Relaxed surfaces of Ta5Mo2C5 (I4/mmm)

Miller indices refer to the conventional cell with roughly a = 3.2 Å, c = 28.7 Å. A slab's termination, or an adsorbate's site, needn't be the most stable one. Unless it was free, the lattice is the bulk crystal's, which may come from another functional.

A (001) slab with H added as an adsorbate (20 C, 1 H, 8 Mo and 20 Ta atoms), relaxed in r2SCAN with the first 24 atoms held:
49
Lattice="6.3318 0 0 0 6.3318 0 0 0 27.0184" pbc="T T F"
C 1.583 1.583 6.17
C 4.749 1.583 6.17
C 1.583 4.749 6.17
C 4.749 4.749 6.17
Ta 0 0 6.326
Ta 3.166 0 6.326
Ta 0 3.166 6.326
Ta 3.166 3.166 6.326
C 0 0 8.342
C 3.166 0 8.342
C 0 3.166 8.342
C 3.166 3.166 8.342
Ta 1.583 1.583 8.488
Ta 4.749 1.583 8.488
Ta 1.583 4.749 8.488
Ta 4.749 4.749 8.488
Mo 0 0 10.452
Mo 3.166 0 10.452
Mo 0 3.166 10.452
Mo 3.166 3.166 10.452
Mo 1.583 1.583 11.845
Mo 4.749 1.583 11.845
Mo 1.583 4.749 11.845
Mo 4.749 4.749 11.845
Ta 0 0 13.871
Ta 3.166 0 13.918
C 1.581 1.581 13.907
C 4.751 1.581 13.907
Ta 0 3.166 13.918
Ta 3.166 3.166 13.925
C 1.581 4.751 13.907
C 4.751 4.751 13.907
C 0 0 16.097
C 3.166 0 16.121
Ta 1.522 1.522 16.06
Ta 4.81 1.522 16.06
C 0 3.166 16.121
C 3.166 3.166 16.114
Ta 1.522 4.81 16.06
Ta 4.81 4.81 16.06
Ta 3.166 3.166 18.141
Ta 3.166 0 18.203
Ta 0 3.166 18.203
Ta 0 0 18.441
C 1.59 1.59 18.365
C 4.742 1.59 18.365
C 1.59 4.742 18.365
C 4.742 4.742 18.365
H 0 0 20.234

A (001) slab with H added as an adsorbate (20 C, 1 H, 8 Mo and 20 Ta atoms), relaxed in r2SCAN with the first 24 atoms held:
49
Lattice="6.3318 0 0 0 6.3318 0 0 0 27.0184" pbc="T T F"
C 1.583 1.583 6.136
C 4.749 1.583 6.136
C 1.583 4.749 6.136
C 4.749 4.749 6.136
Ta 0 0 6.321
Ta 3.166 0 6.321
Ta 0 3.166 6.321
Ta 3.166 3.166 6.321
C 0 0 8.402
C 3.166 0 8.402
C 0 3.166 8.402
C 3.166 3.166 8.402
Ta 1.583 1.583 8.46
Ta 4.749 1.583 8.46
Ta 1.583 4.749 8.46
Ta 4.749 4.749 8.46
Ta 0 0 10.618
Ta 3.166 0 10.618
C 1.583 1.583 10.604
C 4.749 1.583 10.604
Ta 0 3.166 10.618
Ta 3.166 3.166 10.618
C 1.583 4.749 10.604
C 4.749 4.749 10.604
Mo 1.586 1.586 12.668
Mo 4.745 1.586 12.668
Mo 1.586 4.745 12.668
Mo 4.745 4.745 12.668
Mo 0 0 14.023
Mo 3.166 0 14.075
Mo 0 3.166 14.075
Mo 3.166 3.166 14.079
C 0 0 16.149
Ta 1.558 1.558 16.059
Ta 4.774 1.558 16.059
Ta 1.558 4.774 16.059
Ta 4.774 4.774 16.059
C 3.166 0 16.187
C 0 3.166 16.187
C 3.166 3.166 16.17
Ta 3.166 0 18.215
Ta 0 3.166 18.215
Ta 3.166 3.166 18.181
C 1.59 1.59 18.335
C 4.741 1.59 18.335
C 1.59 4.741 18.335
C 4.741 4.741 18.335
Ta 0 0 18.367
H 0 0 20.183

A (001) slab with S added as an adsorbate (20 C, 8 Mo, 1 S and 20 Ta atoms), relaxed in r2SCAN with the first 24 atoms held:
49
Lattice="6.3318 0 0 0 6.3318 0 0 0 27.0184" pbc="T T F"
C 1.583 1.583 6.17
C 4.749 1.583 6.17
C 1.583 4.749 6.17
C 4.749 4.749 6.17
Ta 0 0 6.326
Ta 3.166 0 6.326
Ta 0 3.166 6.326
Ta 3.166 3.166 6.326
C 0 0 8.342
C 3.166 0 8.342
C 0 3.166 8.342
C 3.166 3.166 8.342
Ta 1.583 1.583 8.488
Ta 4.749 1.583 8.488
Ta 1.583 4.749 8.488
Ta 4.749 4.749 8.488
Mo 0 0 10.452
Mo 3.166 0 10.452
Mo 0 3.166 10.452
Mo 3.166 3.166 10.452
Mo 1.583 1.583 11.845
Mo 4.749 1.583 11.845
Mo 1.583 4.749 11.845
Mo 4.749 4.749 11.845
Ta 0 0 13.831
Ta 3.166 0 13.924
C 1.58 1.58 13.913
C 4.752 1.58 13.913
Ta 0 3.166 13.924
Ta 3.166 3.166 13.901
C 1.58 4.752 13.913
C 4.752 4.752 13.913
C 0 0 16.114
C 3.166 0 16.12
Ta 1.512 1.512 16.059
Ta 4.819 1.512 16.059
C 0 3.166 16.12
C 3.166 3.166 16.112
Ta 1.512 4.819 16.059
Ta 4.819 4.819 16.059
Ta 3.166 3.166 18.142
Ta 3.166 0 18.209
Ta 0 3.166 18.209
C 1.597 1.597 18.337
C 4.735 1.597 18.337
C 1.597 4.735 18.337
C 4.735 4.735 18.337
Ta 0 0 18.767
S 0 0 20.946

A (001) slab with S added as an adsorbate (20 C, 8 Mo, 1 S and 20 Ta atoms), relaxed in r2SCAN with the first 24 atoms held:
49
Lattice="6.3318 0 0 0 6.3318 0 0 0 27.0184" pbc="T T F"
C 1.583 1.583 6.17
C 4.749 1.583 6.17
C 1.583 4.749 6.17
C 4.749 4.749 6.17
Ta 0 0 6.326
Ta 3.166 0 6.326
Ta 0 3.166 6.326
Ta 3.166 3.166 6.326
C 0 0 8.342
C 3.166 0 8.342
C 0 3.166 8.342
C 3.166 3.166 8.342
Ta 1.583 1.583 8.488
Ta 4.749 1.583 8.488
Ta 1.583 4.749 8.488
Ta 4.749 4.749 8.488
Mo 0 0 10.452
Mo 3.166 0 10.452
Mo 0 3.166 10.452
Mo 3.166 3.166 10.452
Mo 1.583 1.583 11.845
Mo 4.749 1.583 11.845
Mo 1.583 4.749 11.845
Mo 4.749 4.749 11.845
C 1.583 1.589 13.938
C 4.749 1.582 13.907
Ta 3.183 3.189 13.887
Ta 6.315 3.189 13.887
C 1.583 4.756 13.908
C 4.749 4.761 13.949
Ta 3.177 6.318 13.867
Ta 6.321 6.318 13.867
Ta 4.749 1.551 16.047
Ta 1.583 4.779 16.049
C 0.004 0.009 16.123
C 3.162 0.009 16.123
Ta 1.583 1.589 16.067
C 0.007 3.158 16.092
C 3.159 3.158 16.092
Ta 4.749 4.735 16.151
Ta 3.215 3.245 18.178
Ta 6.283 3.245 18.178
C 1.583 4.723 18.287
Ta 3.22 6.292 18.267
Ta 6.278 6.292 18.267
C 1.583 1.636 18.391
C 4.749 1.607 18.351
C 4.749 4.776 18.55
S 1.583 0.919 20.059

A (001) slab (20 C, 8 Mo and 20 Ta atoms), relaxed in r2SCAN with the first 24 atoms held:
48
Lattice="6.3318 0 0 0 6.3318 0 0 0 27.0184" pbc="T T F"
C 1.583 1.583 6.17
C 4.749 1.583 6.17
C 1.583 4.749 6.17
C 4.749 4.749 6.17
Ta 0 0 6.326
Ta 3.166 0 6.326
Ta 0 3.166 6.326
Ta 3.166 3.166 6.326
C 0 0 8.342
C 3.166 0 8.342
C 0 3.166 8.342
C 3.166 3.166 8.342
Ta 1.583 1.583 8.488
Ta 4.749 1.583 8.488
Ta 1.583 4.749 8.488
Ta 4.749 4.749 8.488
Mo 0 0 10.452
Mo 3.166 0 10.452
Mo 0 3.166 10.452
Mo 3.166 3.166 10.452
Mo 1.583 1.583 11.845
Mo 4.749 1.583 11.845
Mo 1.583 4.749 11.845
Mo 4.749 4.749 11.845
Ta 0 0 13.907
Ta 3.166 0 13.915
C 1.586 1.586 13.905
C 4.746 1.586 13.905
Ta 0 3.166 13.915
Ta 3.166 3.166 13.929
C 1.586 4.746 13.905
C 4.746 4.746 13.905
C 0 0 16.109
C 3.166 0 16.12
Ta 1.547 1.547 16.06
Ta 4.785 1.547 16.06
C 0 3.166 16.12
C 3.166 3.166 16.125
Ta 1.547 4.785 16.06
Ta 4.785 4.785 16.06
Ta 0 0 18.21
Ta 3.166 0 18.197
Ta 0 3.166 18.197
Ta 3.166 3.166 18.18
C 1.584 1.584 18.383
C 4.748 1.584 18.383
C 1.584 4.748 18.383
C 4.748 4.748 18.383
